Relaxed crystal structures

Li4InO2 (P-3m1), relaxed in r2SCAN:
{"group": "P-3m1", "cell": {"a": 3.095, "c": 10.976}, "sites": [["Li", "2d", "1/3", "2/3", 0.2522], ["Li", "2d", "1/3", "2/3", 0.6246], ["In", "1a", 0, 0, 0], ["O", "2c", 0, 0, 0.3155]]}

Li4InO2 (R-3m), relaxed in r2SCAN:
{"group": "R-3m", "cell": {"a": 3.163, "c": 28.309}, "sites": [["In", "3a", 0, 0, 0], ["O", "6c", 0, 0, 0.1194], ["Li", "6c", 0, 0, 0.1908], ["Li", "6c", 0, 0, 0.4287]]}

Li4InO2 (P3m1), relaxed in r2SCAN:
{"group": "P3m1", "cell": {"a": 3.245, "c": 16.997}, "sites": [["O", "1a", 0, 0, 0], ["O", "1b", "1/3", "2/3", 0.1551], ["O", "1c", "2/3", "1/3", 0.3104], ["O", "1a", 0, 0, 0.4649], ["Li", "1c", "2/3", "1/3", 0.9676], ["Li", "1b", "1/3", "2/3", 0.0404], ["Li", "1a", 0, 0, 0.1187], ["Li", "1c", "2/3", "1/3", 0.196], ["Li", "1b", "1/3", "2/3", 0.2738], ["Li", "1a", 0, 0, 0.3503], ["Li", "1c", "2/3", "1/3", 0.4313], ["Li", "1a", 0, 0, 0.872], ["In", "1b", "1/3", "2/3", 0.5604], ["In", "1b", "1/3", "2/3", 0.7458]]}

Li4InO2 (R-3m), no spin, relaxed in r2SCAN:
{"group": "R-3m", "cell": {"a": 3.191, "c": 52.956}, "sites": [["In", "6c", 0, 0, 0.3609], ["O", "6c", 0, 0, 0.4246], ["O", "6c", 0, 0, 0.1918], ["Li", "6c", 0, 0, 0.0787], ["Li", "6c", 0, 0, 0.2296], ["Li", "6c", 0, 0, 0.4624], ["Li", "6c", 0, 0, 0.1541]]}

Li4InO2 (P-3m1), relaxed in r2SCAN:
{"group": "P-3m1", "cell": {"a": 3.236, "c": 90.464}, "sites": [["In", "1a", 0, 0, 0], ["In", "2d", "1/3", "2/3", 0.0315], ["In", "2d", "2/3", "1/3", 0.0627], ["In", "2c", 0, 0, 0.0947], ["In", "2d", "1/3", "2/3", 0.1258], ["In", "2c", 0, 0, 0.157], ["O", "2c", 0, 0, 0.1937], ["O", "2d", "1/3", "2/3", 0.2229], ["O", "2d", "2/3", "1/3", 0.252], ["O", "2c", 0, 0, 0.2812], ["O", "2d", "1/3", "2/3", 0.3104], ["O", "2d", "2/3", "1/3", 0.3395], ["O", "2c", 0, 0, 0.3687], ["O", "2d", "1/3", "2/3", 0.3979], ["O", "2d", "2/3", "1/3", 0.4271], ["O", "2c", 0, 0, 0.4562], ["O", "2d", "1/3", "2/3", 0.4854], ["Li", "2d", "2/3", "1/3", 0.1864], ["Li", "2d", "1/3", "2/3", 0.2009], ["Li", "2c", 0, 0, 0.2156], ["Li", "2d", "2/3", "1/3", 0.2301], ["Li", "2d", "1/3", "2/3", 0.2447], ["Li", "2c", 0, 0, 0.2593], ["Li", "2d", "2/3", "1/3", 0.2739], ["Li", "2d", "1/3", "2/3", 0.2885], ["Li", "2c", 0, 0, 0.3031], ["Li", "2d", "2/3", "1/3", 0.3177], ["Li", "2d", "1/3", "2/3", 0.3323], ["Li", "2c", 0, 0, 0.3468], ["Li", "2d", "2/3", "1/3", 0.3614], ["Li", "2d", "1/3", "2/3", 0.376], ["Li", "2c", 0, 0, 0.3906], ["Li", "2d", "2/3", "1/3", 0.4052], ["Li", "2d", "1/3", "2/3", 0.4198], ["Li", "2c", 0, 0, 0.4344], ["Li", "2d", "2/3", "1/3", 0.4489], ["Li", "2d", "1/3", "2/3", 0.4635], ["Li", "2c", 0, 0, 0.4781], ["Li", "2d", "2/3", "1/3", 0.4927]]}

Li4InO2 (P-3m1), relaxed in r2SCAN:
{"group": "P-3m1", "cell": {"a": 3.186, "c": 18.275}, "sites": [["In", "2d", "1/3", "2/3", 0.0783], ["O", "2c", 0, 0, 0.2814], ["O", "2d", "1/3", "2/3", 0.4272], ["Li", "2d", "2/3", "1/3", 0.2452], ["Li", "2d", "1/3", "2/3", 0.3176], ["Li", "2c", 0, 0, 0.3908], ["Li", "2d", "2/3", "1/3", 0.4636]]}

Li4InO2 (Immm), relaxed in r2SCAN:
{"group": "Immm", "cell": {"a": 3.175, "b": 4.655, "c": 32.752}, "sites": [["In", "2a", 0, 0, 0], ["In", "4i", 0, 0, 0.4479], ["O", "4i", 0, 0, 0.37], ["O", "4i", 0, 0, 0.1741], ["O", "4i", 0, 0, 0.2741], ["Li", "8l", 0, 0.2661, 0.1257], ["Li", "8l", 0, 0.2521, 0.3241], ["Li", "8l", 0, 0.2509, 0.2251]]}

Li4InO2 (C2/m), relaxed in r2SCAN:
{"group": "C2/m", "cell": {"a": 16.997, "b": 3.166, "c": 11.791, "beta": 100.83}, "sites": [["In", "4i", 0.5794, 0, 0.8556], ["In", "4i", 0.0714, 0, 0.102], ["O", "4i", 0.7208, 0, 0.8797], ["O", "4i", 0.5714, 0, 0.6268], ["O", "4i", 0.8993, 0, 0.5931], ["O", "4i", 0.2437, 0, 0.6441], ["Li", "4i", 0.2676, 0, 0.8154], ["Li", "4i", 0.203, 0, 0.9728], ["Li", "4i", 0.1284, 0, 0.5746], ["Li", "4i", 0.0132, 0, 0.6615], ["Li", "4i", 0.444, 0, 0.5398], ["Li", "4i", 0.368, 0, 0.6727], ["Li", "4i", 0.7837, 0, 0.5789], ["Li", "4i", 0.6904, 0, 0.7023]]}

Li4InO2 (R-3m), relaxed in r2SCAN+rVV10:
{"group": "R-3m", "cell": {"a": 3.161, "c": 27.668}, "sites": [["In", "3a", 0, 0, 0], ["O", "6c", 0, 0, 0.1185], ["Li", "6c", 0, 0, 0.1913], ["Li", "6c", 0, 0, 0.4273]]}

Li4InO2 (P-3m1), relaxed in r2SCAN:
{"group": "P-3m1", "cell": {"a": 3.226, "c": 50.075}, "sites": [["Li", "2c", 0, 0, 0.0396], ["Li", "2c", 0, 0, 0.1188], ["Li", "2c", 0, 0, 0.198], ["Li", "2c", 0, 0, 0.2773], ["Li", "2d", "1/3", "2/3", 0.0132], ["Li", "2d", "1/3", "2/3", 0.0924], ["Li", "2d", "1/3", "2/3", 0.1716], ["Li", "2d", "1/3", "2/3", 0.2507], ["Li", "2d", "1/3", "2/3", 0.6964], ["Li", "2d", "1/3", "2/3", 0.7757], ["Li", "2d", "1/3", "2/3", 0.8548], ["Li", "2d", "1/3", "2/3", 0.934], ["In", "2c", 0, 0, 0.4695], ["In", "2d", "1/3", "2/3", 0.3544], ["In", "2d", "1/3", "2/3", 0.4148], ["O", "2c", 0, 0, 0.0792], ["O", "2c", 0, 0, 0.2375], ["O", "2d", "1/3", "2/3", 0.132], ["O", "2d", "1/3", "2/3", 0.2903], ["O", "2d", "1/3", "2/3", 0.8152], ["O", "2d", "1/3", "2/3", 0.9736]]}

In (R-3m), no spin, relaxed in r2SCAN:
{"group": "R-3m", "cell": {"a": 3.253, "c": 17.432}, "sites": [["In", "6c", 0, 0, 0.0873]]}
